Relaxed point defects in Si4NAlC4 (R3m)

Each is one defect in a periodic cell, named by the atoms that it adds and removes. Nearby atoms may have rearranged, and its site needn't be the most stable one. Unless it was free, the lattice is the bulk crystal's, which may come from another functional.

One N vacancy (Al12C48N11Si48, charge -1), loosely relaxed in r2SCAN+rVV10:
119
Lattice="9.2302 5.3291 0 0 10.6581 0 0 3.5527 12.6073" pbc="T T T"
N 1.517 2.629 1.761
N 0.002 5.33 1.76
N 3.076 5.331 1.761
N 6.195 5.334 1.755
N 1.513 8.045 1.756
N 4.616 7.995 1.76
N 7.724 7.953 1.763
N 3.04 10.66 1.756
N 6.158 10.661 1.763
N 4.617 13.324 1.76
N 7.721 13.367 1.754
Al 1.534 4.422 2.478
Al 4.639 4.447 2.476
Al 0.002 7.12 2.478
Al 3.06 7.128 2.476
Al 6.169 7.101 2.482
Al 7.702 9.75 2.478
Al 4.597 9.776 2.477
Al 1.439 9.855 2.509
Al 3.066 12.429 2.483
Al 6.174 12.456 2.477
Al 7.814 15.183 2.471
Al 0.014 1.672 2.558
C 1.545 4.447 4.439
C 4.618 4.443 4.436
C 0.005 7.11 4.441
C 3.081 7.106 4.437
C 6.16 7.108 4.443
C 4.622 9.772 4.438
C 7.693 9.777 4.438
C 3.079 12.436 4.445
C 6.157 12.438 4.438
C 0.005 1.818 4.509
C 1.563 9.759 4.477
C 7.686 15.094 4.453
Si 0.004 5.332 5.038
Si 3.081 5.333 5.036
Si 6.156 5.327 5.041
Si 4.617 7.997 5.038
Si 0.005 10.667 5.026
Si 3.085 10.656 5.049
Si 6.156 10.664 5.036
Si 4.618 13.325 5.039
Si 7.692 13.329 5.043
Si 1.545 2.68 5.061
Si 1.547 7.995 5.051
Si 7.692 8.009 5.059
C 0 5.328 6.94
C 3.076 5.33 6.946
C 4.609 7.995 6.945
C 0.001 10.66 6.945
C 6.154 10.661 6.945
C 4.62 13.324 6.946
C 7.696 13.324 6.949
C 6.149 15.988 6.945
C 1.535 7.99 6.955
C 7.682 7.998 6.956
C 3.085 10.661 6.951
C 1.548 13.326 6.959
Si 9.229 8.882 7.546
Si 1.544 11.547 7.549
Si 7.686 16.877 7.547
Si 1.533 6.217 7.556
Si 4.613 6.219 7.557
Si 0 8.885 7.558
Si 3.073 8.883 7.554
Si 6.146 8.882 7.556
Si 4.617 11.55 7.56
Si 7.697 11.551 7.551
Si 3.082 14.21 7.559
Si 6.156 14.213 7.553
C 9.227 8.876 9.443
C 1.55 11.54 9.443
C 7.697 11.551 9.448
C 7.677 16.871 9.441
C 1.533 6.215 9.455
C 4.609 6.215 9.465
C 3.076 8.878 9.465
C 6.145 8.876 9.453
C 4.621 11.544 9.467
C 3.081 14.207 9.457
C 6.153 14.209 9.464
C 9.229 14.213 9.466
Si 9.228 17.745 10.034
Si 1.535 4.437 10.062
Si 3.068 7.099 10.079
Si 6.15 7.105 10.066
Si 1.536 9.773 10.076
Si 4.615 9.767 10.08
Si 7.684 9.772 10.052
Si 3.075 12.433 10.069
Si 6.16 12.43 10.079
Si 9.229 12.434 10.068
Si 4.611 15.097 10.079
Si 7.69 15.104 10.076
C 7.669 9.778 11.935
C 9.226 17.707 11.901
C 1.533 4.436 11.956
C 3.066 7.097 11.992
C 6.15 7.103 11.982
C 1.538 9.768 11.99
C 4.611 9.764 11.992
C 3.072 12.432 11.984
C 6.157 12.431 11.994
C 9.227 12.431 11.985
C 4.609 15.094 11.991
C 7.685 15.098 11.989
Si 1.524 6.193 12.586
Si 4.613 6.216 12.586
Si 3.073 8.876 12.589
Si 6.168 8.882 12.58
Si 4.613 11.544 12.587
Si 7.7 11.524 12.586
Si 1.523 11.555 12.579
Si 3.054 14.21 12.583
Si 6.151 14.208 12.59
Si 9.227 14.208 12.585
Si 7.701 16.884 12.576
Si 9.202 19.481 12.56

One C vacancy (Al12C47N12Si48, charge -4), relaxed in r2SCAN+rVV10:
119
Lattice="9.2302 5.3291 0 0 10.6581 0 0 3.5527 12.6073" pbc="T T T"
N 1.559 2.651 1.829
N 3.075 5.326 1.751
N 6.144 5.322 1.754
N 0.001 5.36 1.83
N 1.538 8.003 1.755
N 4.605 7.985 1.755
N 7.666 7.976 1.83
N -0.001 10.659 1.751
N 3.086 10.652 1.753
N 6.157 10.655 1.751
N 4.623 13.315 1.753
N 7.692 13.333 1.756
Al -0.001 1.801 2.437
Al 1.515 4.428 2.437
Al 4.625 9.763 2.449
Al 7.716 9.755 2.435
Al 4.605 4.434 2.45
Al 0 7.097 2.456
Al 3.067 7.097 2.452
Al 6.16 7.106 2.455
Al 1.536 9.779 2.45
Al 3.068 12.437 2.452
Al 6.162 12.426 2.451
Al 7.693 15.109 2.452
C 0.001 1.774 4.435
C 1.542 4.442 4.436
C 4.616 4.435 4.428
C 0.001 7.117 4.439
C 3.073 7.102 4.429
C 6.143 7.097 4.44
C 1.539 9.771 4.428
C 4.615 9.764 4.426
C 7.69 9.772 4.435
C 3.088 12.426 4.438
C 6.159 12.433 4.429
C 7.692 15.101 4.43
Si 1.54 2.664 5.027
Si 0 5.331 5.031
Si 3.072 5.324 5.034
Si 6.15 5.328 5.036
Si 1.535 7.996 5.04
Si 4.611 7.988 5.035
Si 7.69 7.994 5.027
Si 0 10.666 5.035
Si 3.079 10.655 5.035
Si 6.157 10.653 5.033
Si 4.618 13.317 5.035
Si 7.695 13.325 5.039
C 3.078 5.328 6.938
C 1.538 7.993 6.942
C 4.611 7.991 6.943
C 7.69 7.996 6.942
C 3.074 10.653 6.944
C 6.15 10.658 6.937
C 9.228 10.663 6.939
C 1.536 13.322 6.942
C 4.616 13.32 6.944
C 7.692 13.324 6.942
C 6.154 15.982 6.945
C 9.228 15.987 6.939
Si 1.532 6.219 7.582
Si 4.612 6.213 7.564
Si 0.001 8.876 7.582
Si 3.07 8.877 7.57
Si 6.15 8.884 7.561
Si 9.229 8.891 7.564
Si 1.535 11.546 7.562
Si 4.615 11.542 7.563
Si 7.695 11.549 7.581
Si 3.075 14.212 7.562
Si 6.157 14.205 7.571
Si 7.692 16.877 7.562
C 1.543 6.214 9.446
C 0.002 8.887 9.445
C 7.688 11.542 9.445
C -0.001 3.56 9.456
C 4.619 6.211 9.457
C 3.071 8.876 9.459
C 6.149 8.879 9.455
C 1.536 11.55 9.456
C 4.612 11.542 9.457
C 3.079 14.207 9.456
C 6.161 14.205 9.461
C 7.693 16.878 9.456
Si 1.54 4.46 10.102
Si 3.061 7.09 10.103
Si 6.152 7.105 10.087
Si 1.521 9.763 10.102
Si 4.608 9.764 10.084
Si 7.687 9.789 10.101
Si 3.075 12.433 10.087
Si 6.169 12.418 10.102
Si 4.62 15.092 10.083
Si 7.712 15.091 10.102
Si 9.229 17.773 10.083
Si 9.229 12.436 10.287
C 1.549 4.441 11.979
C 3.079 7.092 11.981
C 6.151 7.102 11.989
C 1.53 9.784 11.98
C 4.609 9.765 11.985
C 7.676 9.768 11.98
C -0.001 12.441 11.984
C 3.077 12.434 11.989
C 6.153 12.417 11.983
C 4.619 15.094 11.983
C 7.705 15.109 11.981
Si 4.592 6.219 12.565
Si 1.233 6.393 12.559
Si 0.002 8.548 12.56
Si 3.042 8.862 12.559
Si 6.165 8.896 12.566
Si 9.229 8.919 12.559
Si 1.53 11.527 12.567
Si 4.637 11.546 12.566
Si 7.982 11.71 12.56
Si 3.062 14.227 12.565
Si 6.191 14.189 12.56
Si 7.701 16.855 12.567

One C vacancy (Al12C47N12Si48, charge -2), loosely relaxed in r2SCAN+rVV10:
119
Lattice="9.2302 5.3291 0 0 10.6581 0 0 3.5527 12.6073" pbc="T T T"
Si 1.544 2.825 0.057
Si 7.681 8.176 0.061
N 0.002 5.233 1.738
N 1.525 7.96 1.743
N 7.705 13.289 1.743
N 3.081 5.311 1.753
N 6.152 5.311 1.756
N 4.595 7.973 1.76
N 0 10.648 1.755
N 3.079 10.639 1.757
N 6.15 10.639 1.754
N 4.636 13.305 1.76
N 1.59 2.615 1.854
N 7.642 7.944 1.854
Al 0 7.01 2.413
Al 0.001 1.771 2.48
Al 1.531 4.415 2.469
Al 4.613 4.423 2.466
Al 3.061 7.081 2.465
Al 6.128 7.075 2.498
Al 1.533 9.742 2.453
Al 4.619 9.75 2.465
Al 7.703 9.745 2.468
Al 3.106 12.404 2.498
Al 6.17 12.41 2.465
Al 7.698 15.071 2.453
C 0.001 1.78 4.443
C 1.544 4.441 4.447
C 4.614 4.436 4.437
C 0.001 7.094 4.408
C 3.078 7.103 4.432
C 1.541 9.768 4.422
C 4.618 9.765 4.436
C 7.689 9.769 4.447
C 6.155 12.431 4.432
C 7.692 15.096 4.421
C 6.144 7.096 4.46
C 3.089 12.426 4.46
Si 1.541 2.666 5.041
Si 0 5.328 5.039
Si 3.075 5.329 5.042
Si 6.153 5.322 5.041
Si 1.533 7.989 5.021
Si 4.612 7.991 5.045
Si 7.689 7.995 5.042
Si 0 10.664 5.021
Si 3.078 10.652 5.041
Si 6.155 10.657 5.042
Si 4.62 13.32 5.046
Si 7.697 13.317 5.021
C 1.537 8.003 6.924
C 3.073 10.662 6.945
C 6.149 10.67 6.948
C 7.692 13.332 6.924
C 6.154 15.991 6.946
C 9.229 16.009 6.914
C -0.001 5.341 6.951
C 3.078 5.342 6.95
C 4.615 8.003 6.95
C 7.689 8.006 6.952
C 1.538 13.334 6.952
C 4.613 13.332 6.951
Si 9.229 14.236 7.521
Si 1.533 6.238 7.567
Si 4.617 6.227 7.562
Si 3.071 8.887 7.557
Si 6.153 8.897 7.567
Si 9.229 8.897 7.567
Si 1.532 11.555 7.553
Si 4.609 11.555 7.561
Si 7.694 11.566 7.565
Si 3.073 14.226 7.567
Si 6.156 14.215 7.558
Si 7.694 16.884 7.552
C 0 8.953 9.366
C 0 3.578 9.471
C 4.626 6.23 9.46
C 1.541 6.252 9.46
C 3.077 8.889 9.451
C 6.16 8.906 9.473
C 1.535 11.562 9.451
C 4.602 11.559 9.459
C 7.688 11.581 9.456
C 3.07 14.234 9.472
C 6.153 14.217 9.452
C 7.693 16.893 9.45
Si 1.53 4.492 10.093
Si 3.083 7.117 10.089
Si 6.166 7.122 10.079
Si 1.526 9.773 10.076
Si 4.607 9.783 10.079
Si 7.699 9.824 10.091
Si 3.061 12.45 10.08
Si 6.143 12.443 10.087
Si 9.225 12.554 10.106
Si 4.621 15.112 10.079
Si 7.703 15.104 10.076
Si 9.229 17.779 10.075
C 1.517 4.526 12
C 3.156 7.11 11.985
C 6.202 7.111 11.986
C 1.51 9.688 11.958
C 4.616 9.776 11.987
C 7.719 9.869 11.999
C 3.024 12.437 11.986
C 6.067 12.438 11.982
C 7.715 15.026 11.957
C 4.612 15.106 11.986
C 9.228 17.774 11.979
Si 9.212 13.602 12.46
Si 0.001 3.592 12.58
Si 3.065 8.877 12.567
Si 6.18 8.918 12.582
Si 1.502 11.478 12.562
Si 4.577 11.548 12.58
Si 3.053 14.242 12.582
Si 6.163 14.206 12.567
Si 7.726 16.808 12.561
Si 4.649 16.881 12.581

One C vacancy (Al12C47N12Si48, charge -3, atomic moments summing to 0.4 μB), loosely relaxed in r2SCAN+rVV10:
119
Lattice="9.2302 5.3291 0 0 10.6581 0 0 3.5527 12.6073" pbc="T T T"
N 1.576 2.639 1.837
N 0.007 5.334 1.819
N 3.081 5.323 1.753
N 6.153 5.325 1.753
N 1.537 7.991 1.753
N 4.609 7.984 1.754
N 7.677 7.971 1.819
N 3.085 10.65 1.755
N 0.004 10.658 1.752
N 6.156 10.652 1.752
N 4.63 13.315 1.756
N 7.698 13.323 1.753
Al 7.712 9.753 2.447
Al 0.005 1.79 2.457
Al 1.528 4.425 2.455
Al 4.615 4.435 2.456
Al 0.004 7.083 2.455
Al 3.071 7.094 2.457
Al 6.162 7.104 2.461
Al 1.538 9.769 2.454
Al 4.624 9.76 2.455
Al 3.088 12.427 2.472
Al 6.167 12.424 2.457
Al 7.698 15.101 2.454
C 0.002 1.773 4.44
C 1.544 4.439 4.441
C 4.617 4.436 4.431
C 0.001 7.109 4.434
C 3.076 7.102 4.43
C 6.147 7.099 4.44
C 1.54 9.769 4.428
C 4.615 9.763 4.427
C 7.689 9.768 4.436
C 3.09 12.425 4.447
C 6.157 12.431 4.429
C 7.693 15.099 4.427
Si 1.541 2.663 5.034
Si 0 5.327 5.032
Si 3.074 5.325 5.036
Si 6.153 5.327 5.035
Si 1.536 7.992 5.035
Si 4.613 7.989 5.036
Si 7.692 7.993 5.033
Si 0 10.662 5.033
Si 3.079 10.653 5.037
Si 6.155 10.652 5.032
Si 4.62 13.318 5.039
Si 7.694 13.322 5.034
C 3.077 5.33 6.942
C 1.536 7.994 6.938
C 4.61 7.993 6.944
C 7.689 7.995 6.946
C 3.071 10.653 6.945
C 6.144 10.656 6.933
C 9.227 10.66 6.939
C 1.537 13.323 6.947
C 4.615 13.323 6.946
C 7.689 13.323 6.935
C 6.152 15.984 6.943
C 9.227 15.988 6.935
Si 1.53 6.221 7.571
Si 4.613 6.216 7.561
Si 3.068 8.878 7.566
Si 6.149 8.885 7.561
Si 9.228 8.888 7.563
Si 1.532 11.545 7.561
Si 4.61 11.544 7.558
Si 7.688 11.547 7.562
Si 3.074 14.214 7.563
Si 6.156 14.208 7.565
Si 9.226 14.209 7.565
Si 7.691 16.876 7.559
C 1.54 6.219 9.445
C 7.672 11.543 9.426
C 9.225 14.222 9.429
C -0.001 3.561 9.46
C 4.618 6.216 9.458
C 3.07 8.877 9.458
C 6.151 8.885 9.46
C 1.533 11.544 9.459
C 4.603 11.544 9.453
C 3.075 14.212 9.463
C 6.156 14.208 9.457
C 7.691 16.878 9.455
Si 1.536 4.466 10.096
Si 3.064 7.096 10.094
Si 6.155 7.109 10.082
Si 1.516 9.755 10.096
Si 4.606 9.769 10.08
Si 7.69 9.797 10.092
Si 3.067 12.434 10.083
Si 6.155 12.424 10.089
Si 4.619 15.097 10.082
Si 7.705 15.092 10.096
Si 9.227 17.771 10.08
Si 9.206 12.443 10.195
C 1.54 4.473 11.989
C 3.102 7.099 11.983
C 6.17 7.115 11.987
C 1.506 9.733 11.982
C 4.61 9.77 11.984
C 7.704 9.824 11.983
C 3.056 12.432 11.987
C 6.124 12.429 11.974
C 4.617 15.1 11.985
C 7.708 15.09 11.979
C 9.229 17.774 11.984
Si 0 3.593 12.568
Si 4.614 6.222 12.573
Si 1.383 6.374 12.6
Si 3.051 8.868 12.566
Si 6.176 8.916 12.571
Si 1.516 11.507 12.571
Si 4.618 11.548 12.57
Si 7.885 11.779 12.577
Si 9.183 13.829 12.583
Si 3.06 14.232 12.573
Si 6.179 14.197 12.564
Si 7.708 16.848 12.569

One C vacancy (Al12C47N12Si48, charge +1, atomic moments summing to 0.4 μB), loosely relaxed in r2SCAN+rVV10:
119
Lattice="9.2302 5.3291 0 0 10.6581 0 0 3.5527 12.6073" pbc="T T T"
N 6.141 5.343 1.747
N 4.598 13.326 1.747
N 7.655 13.343 1.74
N 1.53 2.674 1.754
N 3.072 5.333 1.753
N 1.503 7.981 1.799
N 4.605 7.997 1.753
N 7.689 8.006 1.758
N 3.066 10.656 1.759
N 6.148 10.658 1.752
N 9.223 10.697 1.797
N 9.226 15.993 1.755
Al 1.538 4.448 2.467
Al 4.611 4.443 2.465
Al 3.072 7.103 2.467
Al 6.149 7.116 2.466
Al 9.226 7.111 2.47
Al 1.526 9.768 2.474
Al 4.61 9.771 2.469
Al 7.688 9.782 2.474
Al 3.065 12.434 2.466
Al 6.13 12.436 2.45
Al 9.15 12.479 2.545
Al 7.677 15.118 2.45
C 0.01 1.771 4.436
C 1.575 4.424 4.43
C 4.624 4.436 4.432
C 3.111 7.084 4.43
C 6.174 7.128 4.43
C 1.514 9.712 4.442
C 4.626 9.766 4.435
C 7.731 9.822 4.442
C 3.066 12.408 4.43
C 6.124 12.423 4.414
C 7.688 15.131 4.413
Si 7.632 13.356 4.948
Si 1.546 2.64 5.045
Si 3.1 5.317 5.05
Si 6.149 5.345 5.039
Si 4.641 8.001 5.044
Si 7.717 8.002 5.046
Si 3.083 10.632 5.046
Si 6.158 10.664 5.043
Si 4.598 13.319 5.039
Si 9.229 15.982 5.043
Si 0.08 5.268 5.102
Si 1.633 7.956 5.103
C 4.624 7.991 6.946
C 7.7 7.998 6.946
C 0.002 10.653 6.942
C 3.078 10.651 6.946
C 6.16 10.661 6.942
C 1.544 13.316 6.948
C 4.619 13.317 6.939
C 7.727 13.304 6.87
C 6.161 15.986 6.938
C 0.016 5.328 6.969
C 3.086 5.323 6.951
C 1.549 7.983 6.97
Si 0.005 8.88 7.547
Si 7.697 11.546 7.548
Si 6.163 14.206 7.527
Si 0.008 3.538 7.571
Si 1.556 6.209 7.578
Si 4.622 6.215 7.559
Si 3.096 8.884 7.57
Si 6.161 8.886 7.558
Si 1.54 11.54 7.561
Si 4.618 11.544 7.557
Si 3.082 14.205 7.562
Si 7.696 16.876 7.555
C 0 8.881 9.45
C 7.697 11.552 9.45
C 6.165 14.205 9.438
C 0.004 3.553 9.467
C 1.543 6.216 9.47
C 4.619 6.214 9.458
C 3.079 8.88 9.467
C 6.157 8.885 9.457
C 1.537 11.544 9.462
C 4.613 11.547 9.459
C 3.078 14.206 9.463
C 7.692 16.877 9.457
Si 1.542 4.44 10.081
Si 0.001 7.111 10.076
Si 3.081 7.104 10.077
Si 6.153 7.109 10.069
Si 1.536 9.77 10.076
Si 4.617 9.773 10.073
Si 7.693 9.776 10.071
Si 3.072 12.431 10.08
Si 6.154 12.434 10.067
Si 4.619 15.095 10.065
Si 7.693 15.099 10.067
Si 9.229 17.762 10.077
C 1.534 4.446 11.986
C 3.071 7.11 11.982
C 6.142 7.114 11.975
C 1.53 9.774 11.991
C 4.608 9.776 11.979
C 7.689 9.779 11.981
C 3.06 12.432 11.997
C 6.147 12.438 11.977
C 9.225 12.451 11.992
C 4.611 15.098 11.977
C 7.686 15.104 11.981
C 9.222 17.767 11.988
Si 1.533 6.224 12.581
Si 4.608 6.219 12.574
Si 3.073 8.884 12.58
Si 6.147 8.89 12.574
Si 9.226 8.888 12.581
Si 1.518 11.542 12.604
Si 4.608 11.55 12.58
Si 7.688 11.556 12.583
Si 3.07 14.211 12.584
Si 6.148 14.212 12.578
Si 9.223 14.23 12.602
Si 7.678 16.882 12.569

One Si vacancy (Al12C48N12Si47, charge -4), relaxed in r2SCAN+rVV10:
119
Lattice="9.2302 5.3291 0 0 10.6581 0 0 3.5527 12.6073" pbc="T T T"
N 1.543 2.678 1.757
N 0.001 5.335 1.759
N 3.077 5.328 1.769
N 6.141 5.324 1.757
N 1.549 7.984 1.756
N 4.621 7.99 1.759
N 7.69 8.007 1.756
N 3.091 10.653 1.757
N 6.155 10.658 1.769
N 4.611 13.319 1.759
N 7.682 13.313 1.757
N 0.001 10.658 2.004
Al 0.002 1.726 2.436
Al 1.496 9.795 2.435
Al 7.737 15.124 2.435
Al 1.536 4.433 2.461
Al 4.624 4.44 2.461
Al 0.001 7.127 2.453
Al 3.072 7.111 2.46
Al 6.174 7.094 2.453
Al 4.608 9.77 2.46
Al 7.697 9.762 2.461
Al 3.059 12.422 2.454
Al 6.16 12.44 2.461
C 0.002 1.805 4.447
C 1.54 4.446 4.436
C 4.61 4.437 4.436
C 0.002 7.11 4.434
C 3.082 7.101 4.436
C 6.159 7.102 4.434
C 1.566 9.756 4.447
C 4.623 9.766 4.436
C 7.693 9.776 4.436
C 3.075 12.432 4.434
C 6.151 12.43 4.436
C 7.669 15.086 4.448
Si 1.531 2.667 5.042
Si 0.001 5.334 5.039
Si 3.075 5.328 5.039
Si 6.154 5.321 5.039
Si 1.545 8.001 5.039
Si 4.62 7.99 5.036
Si 7.701 7.997 5.042
Si 0.002 10.66 4.992
Si 3.078 10.651 5.039
Si 6.156 10.658 5.04
Si 4.612 13.319 5.036
Si 7.687 13.33 5.039
C -0.001 5.329 6.942
C 3.074 5.329 6.947
C 1.538 7.992 6.947
C 4.614 7.992 6.943
C 7.689 7.997 6.946
C 0 10.66 6.931
C 3.083 10.659 6.947
C 6.155 10.657 6.948
C 1.54 13.327 6.946
C 4.616 13.321 6.944
C 7.691 13.321 6.947
C 6.146 15.989 6.948
Si 1.533 6.219 7.571
Si 4.61 6.216 7.57
Si 3.076 8.883 7.566
Si 6.154 8.878 7.571
Si 9.229 8.883 7.589
Si 1.538 11.55 7.562
Si 4.617 11.545 7.57
Si 7.696 11.548 7.571
Si 3.074 14.208 7.571
Si 6.152 14.212 7.566
Si 9.229 14.219 7.561
Si 7.691 16.878 7.562
C 1.544 11.548 9.446
C 7.686 16.877 9.446
C 0 3.554 9.461
C 1.534 6.223 9.45
C 4.61 6.214 9.467
C 0 8.89 9.463
C 3.077 8.882 9.462
C 6.153 8.874 9.451
C 4.622 11.542 9.468
C 7.698 11.552 9.45
C 3.078 14.204 9.45
C 6.153 14.211 9.462
Si 1.532 4.44 10.147
Si 0 7.102 10.083
Si 3.067 7.101 10.097
Si 6.16 7.108 10.083
Si 1.537 9.783 10.094
Si 4.625 9.763 10.097
Si 7.697 9.769 10.147
Si 3.069 12.437 10.083
Si 6.163 12.43 10.097
Si 4.604 15.093 10.097
Si 7.69 15.111 10.095
Si 9.229 17.77 10.144
C 1.686 4.529 11.924
C 7.54 9.859 11.923
C 9.228 17.592 11.921
C 0.001 7.111 11.984
C 3.088 7.132 11.997
C 6.151 7.103 11.984
C 1.553 9.752 11.995
C 4.589 9.766 11.998
C 3.077 12.433 11.984
C 6.144 12.461 11.997
C 4.638 15.096 11.997
C 7.675 15.078 11.996
Si 1.539 6.168 12.562
Si 4.616 6.217 12.572
Si 0.001 8.882 12.571
Si 3.076 8.882 12.585
Si 6.197 8.908 12.562
Si 4.616 11.546 12.572
Si 7.692 11.498 12.562
Si 1.492 11.573 12.561
Si 3.031 14.237 12.562
Si 6.153 14.212 12.585
Si 7.736 16.9 12.561

One Si vacancy (Al12C48N12Si47, charge -3, atomic moments summing to 0.5 μB), loosely relaxed in r2SCAN+rVV10:
119
Lattice="9.2302 5.3291 0 0 10.6581 0 0 3.5527 12.6073" pbc="T T T"
N 1.535 2.671 1.758
N 3.071 5.327 1.766
N 6.139 5.326 1.759
N 1.55 7.987 1.758
N 4.621 7.991 1.76
N 7.689 8.005 1.758
N 3.092 10.652 1.758
N 6.156 10.665 1.766
N 9.229 10.666 1.758
N 4.608 13.321 1.758
N 7.684 13.322 1.759
N 0.004 10.651 1.974
Al 9.224 7.046 2.443
Al 1.496 9.797 2.449
Al 7.736 15.134 2.447
Al 1.532 4.432 2.467
Al 4.621 4.444 2.465
Al 0.001 7.126 2.461
Al 3.076 7.11 2.467
Al 6.172 7.095 2.459
Al 4.614 9.77 2.466
Al 7.695 9.761 2.464
Al 3.059 12.424 2.46
Al 6.157 12.444 2.467
C 0.001 1.8 4.447
C 1.539 4.445 4.437
C 4.611 4.438 4.437
C 0.002 7.11 4.436
C 3.081 7.101 4.437
C 6.158 7.103 4.436
C 4.623 9.767 4.437
C 7.694 9.775 4.436
C 3.076 12.432 4.435
C 6.152 12.431 4.437
C 7.671 15.088 4.45
C 1.564 9.757 4.451
Si 1.531 2.666 5.04
Si 0.001 5.333 5.038
Si 3.076 5.328 5.038
Si 6.155 5.323 5.039
Si 1.544 8 5.04
Si 4.62 7.99 5.036
Si 7.701 7.995 5.04
Si 0.001 10.659 5.001
Si 3.079 10.651 5.04
Si 6.157 10.658 5.039
Si 4.613 13.32 5.036
Si 7.688 13.331 5.04
C 0 5.329 6.943
C 3.075 5.327 6.947
C 1.538 7.991 6.949
C 4.612 7.992 6.943
C 7.689 7.996 6.945
C 0 10.66 6.937
C 3.084 10.66 6.949
C 6.156 10.657 6.947
C 1.54 13.326 6.946
C 4.617 13.32 6.944
C 7.692 13.321 6.948
C 6.147 15.989 6.949
Si 1.534 6.217 7.565
Si 4.611 6.217 7.566
Si 3.076 8.882 7.563
Si 6.153 8.878 7.567
Si 9.227 8.883 7.575
Si 1.539 11.548 7.557
Si 4.62 11.545 7.567
Si 7.695 11.548 7.568
Si 3.076 14.206 7.563
Si 6.154 14.212 7.563
Si 9.229 14.216 7.559
Si 7.692 16.878 7.558
C 6.152 8.874 9.449
C 1.548 11.547 9.449
C 7.699 11.549 9.45
C 3.081 14.203 9.449
C 1.534 6.216 9.452
C 4.609 6.215 9.466
C 0.001 8.886 9.463
C 3.078 8.88 9.462
C 9.225 8.888 9.459
C 4.626 11.541 9.468
C 6.154 14.211 9.462
C 7.689 16.878 9.45
Si 1.534 4.43 10.115
Si 3.065 7.1 10.089
Si 6.155 7.111 10.08
Si 1.539 9.777 10.085
Si 4.625 9.763 10.095
Si 7.685 9.773 10.145
Si 0.006 12.448 10.1
Si 3.079 12.435 10.079
Si 6.167 12.43 10.095
Si 9.228 12.428 10.082
Si 4.608 15.095 10.09
Si 7.691 15.109 10.084
C 1.681 4.504 11.922
C 7.547 9.851 11.926
C 0.014 12.272 11.916
C 3.067 7.115 11.992
C 6.144 7.111 11.984
C 1.541 9.762 11.989
C 4.584 9.762 11.997
C 3.089 12.432 11.983
C 9.225 12.438 11.985
C 6.152 12.467 11.997
C 4.632 15.101 11.992
C 7.687 15.104 11.989
Si 1.518 6.177 12.579
Si 4.61 6.22 12.577
Si 3.067 8.882 12.587
Si 6.191 8.914 12.569
Si 4.626 11.543 12.577
Si 7.687 11.495 12.569
Si 1.533 11.566 12.581
Si 3.056 14.218 12.578
Si 6.155 14.221 12.587
Si 9.228 14.211 12.577
Si 7.705 16.912 12.582

One interstitial N atom (Al12C48N13Si48, charge +1), loosely relaxed in r2SCAN+rVV10:
121
Lattice="9.2302 5.3291 0 0 10.6581 0 0 3.5527 12.6073" pbc="T T T"
N 4.509 8.04 1.645
N 6.145 5.321 1.721
N 1.504 7.992 1.742
N 7.672 7.98 1.728
N 3.048 10.667 1.743
N 7.668 13.316 1.75
N 1.518 2.666 1.751
N 3.071 5.326 1.755
N 6.139 10.643 1.757
N 9.21 10.642 1.758
N 4.603 13.328 1.758
N 9.21 15.986 1.752
Al 6.047 7.141 2.18
Al 3.044 7.107 2.447
Al 4.584 9.776 2.448
Al 1.527 4.438 2.47
Al 4.615 4.454 2.483
Al 9.212 7.101 2.462
Al 7.668 9.744 2.481
Al 1.519 9.767 2.464
Al 3.06 12.439 2.463
Al 6.136 12.425 2.469
Al 9.206 12.424 2.462
Al 7.678 15.09 2.459
N 5.624 7.333 3.896
C 0.043 1.754 4.434
C 1.541 4.438 4.435
C 2.978 7.112 4.418
C 1.527 9.766 4.432
C 4.557 9.839 4.419
C 6.145 12.415 4.435
C 9.207 12.404 4.428
C 3.072 12.452 4.429
C 7.734 15.029 4.429
C 4.632 4.444 4.455
C 7.682 9.739 4.455
C 6.522 6.875 4.749
Si 1.564 2.677 5.043
Si 0.004 5.32 5.045
Si 3.072 5.339 5.041
Si 1.473 7.994 5.04
Si 4.402 8.112 4.971
Si 0.008 10.637 5.047
Si 6.133 10.645 5.044
Si 3.037 10.697 5.04
Si 4.613 13.307 5.045
Si 7.688 13.267 5.043
Si 6.214 5.109 5.165
Si 7.874 8.045 5.181
C 3.073 5.326 6.938
C 1.524 7.987 6.94
C 4.636 7.97 6.865
C 6.145 10.645 6.942
C 3.064 10.655 6.94
C 1.542 13.319 6.949
C 7.687 13.3 6.949
C 9.224 15.976 6.946
C 0.002 5.317 6.95
C 7.733 7.993 7.032
C 4.613 13.31 6.951
C 6.165 15.936 7.022
Si 4.611 6.197 7.543
Si 3.065 8.876 7.533
Si 6.157 8.876 7.546
Si 0.031 3.56 7.603
Si 1.535 6.214 7.555
Si 1.53 11.541 7.558
Si 4.604 11.534 7.554
Si 7.689 11.528 7.557
Si 3.079 14.209 7.556
Si 6.151 14.164 7.599
Si 9.22 14.199 7.561
Si 7.705 16.855 7.595
C 4.608 6.213 9.445
C 3.073 8.869 9.435
C 6.142 8.868 9.445
C 0.007 3.55 9.483
C 1.533 6.213 9.455
C 1.524 11.539 9.451
C 4.602 11.538 9.453
C 7.684 11.534 9.455
C 3.07 14.213 9.452
C 6.148 14.19 9.481
C 9.22 14.203 9.458
C 7.689 16.863 9.478
Si 3.055 12.437 10.049
Si 1.536 4.444 10.08
Si 3.069 7.099 10.066
Si 6.143 7.093 10.065
Si 1.53 9.762 10.063
Si 4.603 9.758 10.054
Si 7.684 9.76 10.063
Si 6.143 12.419 10.071
Si 9.223 12.428 10.065
Si 4.607 15.093 10.072
Si 7.684 15.086 10.084
Si 9.223 17.758 10.082
C 3.032 12.449 11.94
C 1.522 4.446 11.982
C 3.063 7.103 11.977
C 6.136 7.093 11.969
C 1.525 9.764 11.976
C 4.597 9.765 11.959
C 7.676 9.763 11.967
C 6.134 12.426 11.97
C 9.218 12.433 11.971
C 4.601 15.097 11.982
C 7.679 15.091 11.987
C 9.209 17.76 11.983
Si 6.14 8.863 12.543
Si 7.685 11.543 12.549
Si 4.557 11.563 12.503
Si 1.524 6.218 12.578
Si 4.6 6.214 12.583
Si 3.065 8.877 12.577
Si 9.216 8.879 12.577
Si 1.515 11.544 12.571
Si 3.054 14.214 12.572
Si 6.14 14.202 12.58
Si 9.216 14.203 12.584
Si 7.675 16.868 12.578
